Relaxed structures: Fm-3m AcH2(110) on Pna21 ZnCl2(010)

3 cells of AcH2(110) on 2 of ZnCl2(010), with [001] along [001]; the film is strained by +2.6% and +1.7% in the plane and −1.1% along its normal. The learned potential PET-MAD placed the film on the substrate, for up to three pairs of terminations. DFT then relaxed up to 6 Å on each side of the interface, with the rest of the substrate held and the rest of the film rigid, and the same atoms of each slab alone.

The interface (18 Ac, 40 Cl, 36 H and 20 Zn atoms), relaxed in r2SCAN+rVV10:
114
Lattice="6.0558 0 0 0 12.7346 0 0 0 43.2" pbc="T T F"
Cl 3.925 2.832 7.03
Cl 3.925 9.199 7.03
Cl 0.866 0.463 7.27
Cl 0.866 6.831 7.27
Zn 2.947 1.141 7.798
Zn 2.947 7.508 7.798
Zn 0.008 5.844 9.132
Cl 3.795 5.902 9.137
Zn 0.008 12.212 9.132
Cl 3.795 12.269 9.137
Cl 0.779 3.71 9.228
Cl 0.779 10.078 9.228
Cl 0.765 0.525 11.02
Cl 0.765 6.892 11.02
Zn 0.001 2.659 11.083
Cl 3.779 2.723 11.079
Zn 0.001 9.026 11.083
Cl 3.779 9.091 11.079
Cl 0.743 3.648 12.987
Zn 3.016 3.723 12.974
Cl 3.781 5.857 12.994
Cl 0.743 10.015 12.987
Zn 3.016 10.09 12.974
Cl 3.781 12.224 12.994
Cl 0.743 0.464 14.847
Cl 3.781 2.673 14.84
Cl 0.743 6.832 14.847
Cl 3.781 9.041 14.84
Zn 3.016 0.539 14.861
Zn 3.016 6.907 14.861
Zn 6.044 5.828 16.739
Zn 6.044 12.195 16.739
Cl 0.754 3.694 16.76
Cl 3.771 5.903 16.753
Cl 0.754 10.061 16.76
Cl 3.771 12.27 16.753
Cl 0.754 0.51 18.605
Zn 6.044 2.644 18.626
Cl 3.771 2.719 18.613
Cl 0.754 6.878 18.605
Zn 6.044 9.011 18.626
Cl 3.771 9.087 18.613
Cl 3.557 5.977 20.349
Cl 3.681 12.294 20.332
Cl 0.689 3.697 20.509
Zn 2.972 3.784 20.466
Cl 0.839 9.925 20.545
Zn 3.094 10.127 20.5
Zn 2.628 0.569 22.056
Cl 3.629 2.615 22.299
Cl 4.174 9.178 22.285
Cl 0.467 0.436 22.407
Zn 3.531 6.983 22.371
Cl 4.779 5.552 23.598
Cl 1.768 7.369 23.748
Cl 3.509 12.224 23.915
Zn 0.104 0.567 24.962
Cl 1.407 3.608 25.034
Zn 0.021 6.44 25.518
Cl 0.094 10.129 25.553
Ac 3.107 10.048 26.035
H 4.503 7.782 26.131
Ac 3.184 1.535 26.178
H 4.501 3.685 26.226
Ac 3.061 5.775 26.215
H 1.945 12.183 26.521
H 4.186 12.137 26.745
H 2.073 7.956 26.765
H 2.753 3.714 27.903
H 1.548 1.536 28.092
H 4.682 1.599 28.15
Ac 0.114 3.757 28.096
H 4.519 10.021 28.124
H 1.686 10.106 28.132
Ac 0.101 12.168 28.12
H 1.548 5.909 28.228
H 4.612 5.901 28.19
Ac 0.09 7.997 28.187
H 4.636 3.759 30.127
H 4.557 12.267 30.137
Ac 3.094 1.668 30.243
H 1.567 3.753 30.203
H 1.641 7.978 30.168
H 4.534 7.972 30.171
H 1.658 12.268 30.155
Ac 3.089 5.854 30.268
Ac 3.102 10.121 30.268
Ac 0.068 3.757 32.218
Ac 0.068 8.002 32.218
Ac 0.068 12.247 32.218
H 1.55 1.635 32.254
H 4.629 1.636 32.255
H 1.55 5.88 32.254
H 4.629 5.881 32.255
H 1.55 10.125 32.254
H 4.629 10.126 32.255
Ac 3.096 1.634 34.305
H 1.601 3.757 34.297
H 4.583 3.756 34.299
Ac 3.096 5.878 34.305
H 1.601 8.002 34.297
H 4.583 8 34.299
Ac 3.096 10.123 34.305
H 1.601 12.247 34.297
H 4.583 12.245 34.299
H 1.436 1.633 36.249
Ac 0.071 3.755 36.192
H 1.436 5.878 36.249
Ac 0.071 8 36.192
H 1.436 10.123 36.249
Ac 0.071 12.245 36.192
H 4.753 1.631 36.253
H 4.753 5.876 36.253
H 4.753 10.121 36.253

The strained slab of Fm-3m AcH2(110) alone (18 Ac and 36 H atoms), relaxed in r2SCAN+rVV10:
54
Lattice="6.0558 0 0 0 12.7346 0 0 0 24" pbc="T T F"
H 1.743 3.785 6.941
H 4.479 3.785 6.944
H 1.744 8.029 6.941
H 4.478 8.03 6.945
H 1.744 12.275 6.942
H 4.479 12.275 6.944
Ac 3.112 1.663 7.06
Ac 3.112 5.907 7.06
Ac 3.112 10.153 7.06
H 1.568 1.663 8.916
H 4.655 1.663 8.918
Ac 0.084 3.786 8.896
H 1.568 5.907 8.917
H 4.655 5.908 8.918
Ac 0.084 8.03 8.896
H 1.568 10.152 8.917
H 4.655 10.153 8.918
Ac 0.084 12.275 8.896
Ac 3.111 1.664 10.992
H 1.618 3.787 10.968
H 4.604 3.787 10.968
Ac 3.111 5.909 10.992
H 1.618 8.032 10.968
H 4.604 8.032 10.968
Ac 3.111 10.154 10.992
H 1.618 12.277 10.968
H 4.604 12.277 10.969
H 1.566 1.665 13.022
H 4.645 1.666 13.024
Ac 0.085 3.787 12.987
H 1.566 5.91 13.022
H 4.645 5.911 13.024
Ac 0.085 8.032 12.987
H 1.566 10.155 13.022
H 4.645 10.156 13.024
Ac 0.085 12.277 12.987
Ac 3.113 1.663 15.073
H 1.617 3.787 15.066
H 4.6 3.785 15.068
Ac 3.113 5.908 15.073
H 1.617 8.032 15.066
H 4.6 8.03 15.068
Ac 3.113 10.153 15.073
H 1.617 12.277 15.066
H 4.6 12.275 15.068
H 1.452 1.663 17.017
H 4.77 1.661 17.022
Ac 0.087 3.785 16.961
H 1.452 5.908 17.017
H 4.77 5.906 17.022
Ac 0.087 8.03 16.961
H 1.452 10.152 17.017
H 4.77 10.151 17.022
Ac 0.087 12.275 16.961

The interface (18 Ac, 40 Cl, 36 H and 20 Zn atoms), relaxed in r2SCAN+rVV10:
114
Lattice="6.0558 0 0 0 12.7346 0 0 0 43.2" pbc="T T F"
Cl 0.786 3.21 7.045
Cl 0.786 9.578 7.045
Cl 3.706 5.823 7.567
Cl 3.706 12.19 7.567
Zn 2.578 3.917 7.884
Zn 2.578 10.285 7.884
Cl 0.764 0.401 9.427
Zn 3.042 0.617 9.422
Cl 3.825 2.721 9.353
Cl 0.764 6.768 9.427
Zn 3.042 6.984 9.422
Cl 3.825 9.088 9.353
Zn 0.004 5.832 11.348
Cl 3.786 5.943 11.313
Zn 0.004 12.199 11.348
Cl 3.786 12.31 11.313
Cl 0.75 3.685 11.371
Cl 0.75 10.053 11.371
Cl 0.754 0.51 13.224
Zn 6.044 2.644 13.244
Cl 3.771 2.719 13.231
Cl 0.754 6.878 13.224
Zn 6.044 9.011 13.244
Cl 3.771 9.087 13.231
Cl 0.743 3.648 15.136
Zn 3.016 3.723 15.123
Cl 3.781 5.857 15.143
Cl 0.743 10.015 15.136
Zn 3.016 10.09 15.123
Cl 3.781 12.224 15.143
Cl 0.743 0.464 16.996
Zn 3.016 0.539 17.009
Cl 3.781 2.673 16.989
Cl 0.743 6.832 16.996
Zn 3.016 6.907 17.009
Cl 3.781 9.041 16.989
Cl 0.754 3.694 18.909
Zn 6.044 5.828 18.888
Cl 3.771 5.903 18.902
Cl 0.754 10.061 18.909
Zn 6.044 12.195 18.888
Cl 3.771 12.27 18.902
Cl 0.856 0.557 20.647
Cl 0.868 6.916 20.678
Zn 0.092 2.675 20.84
Zn 0.152 9.04 20.851
Cl 3.875 2.583 20.988
Cl 3.939 9.105 21.121
Cl 0.863 3.9 22.623
Cl 0.941 10.279 22.621
Zn 3.152 3.743 22.781
Cl 3.805 5.882 22.889
Zn 3.205 10.22 22.948
Cl 4.384 12.046 23.465
Cl 1.416 0.847 23.72
Cl 0.544 7.143 24.01
Cl 4.21 2.913 24.704
Cl 3.152 9.127 25.023
Zn 2.91 6.148 25.152
Zn 2.899 0.167 25.393
Ac 6.03 5.054 26.044
Ac 0.018 9.21 25.998
Ac 5.933 0.764 26.154
H 1.297 2.913 26.176
H 1.365 11.454 26.168
H 4.635 7.097 26.341
H 4.919 11.301 26.623
H 0.866 7.152 26.98
H 5.43 2.89 27.545
Ac 2.971 2.854 28.042
H 1.423 4.945 28.103
H 4.473 5.068 28.068
H 4.533 9.187 28.059
H 1.466 9.304 28.062
H 1.405 0.728 28.161
H 4.446 0.702 28.242
Ac 2.964 7.083 28.211
Ac 2.998 11.398 28.179
H 1.438 2.846 30.085
H 4.476 2.854 30.145
H 1.382 11.373 30.148
Ac 5.977 4.953 30.232
H 1.364 7.084 30.162
H 4.579 7.092 30.17
Ac 5.996 9.236 30.249
H 4.54 11.359 30.162
Ac 5.976 0.734 30.262
H 1.467 0.731 32.241
H 4.444 0.73 32.239
Ac 2.962 2.852 32.203
H 1.467 4.976 32.241
H 4.444 4.975 32.239
Ac 2.962 7.097 32.203
H 1.467 9.221 32.241
H 4.444 9.22 32.239
Ac 2.962 11.342 32.203
Ac 5.99 0.729 34.29
H 1.421 2.85 34.284
H 4.494 2.852 34.283
Ac 5.99 4.973 34.29
H 1.421 7.095 34.284
H 4.494 7.097 34.283
Ac 5.99 9.218 34.29
H 1.421 11.34 34.284
H 4.494 11.342 34.283
H 1.591 0.726 36.238
H 4.33 0.728 36.234
Ac 2.965 2.85 36.177
H 1.591 4.971 36.238
H 4.33 4.973 36.234
Ac 2.965 7.095 36.177
H 1.591 9.216 36.238
H 4.33 9.218 36.234
Ac 2.965 11.34 36.177
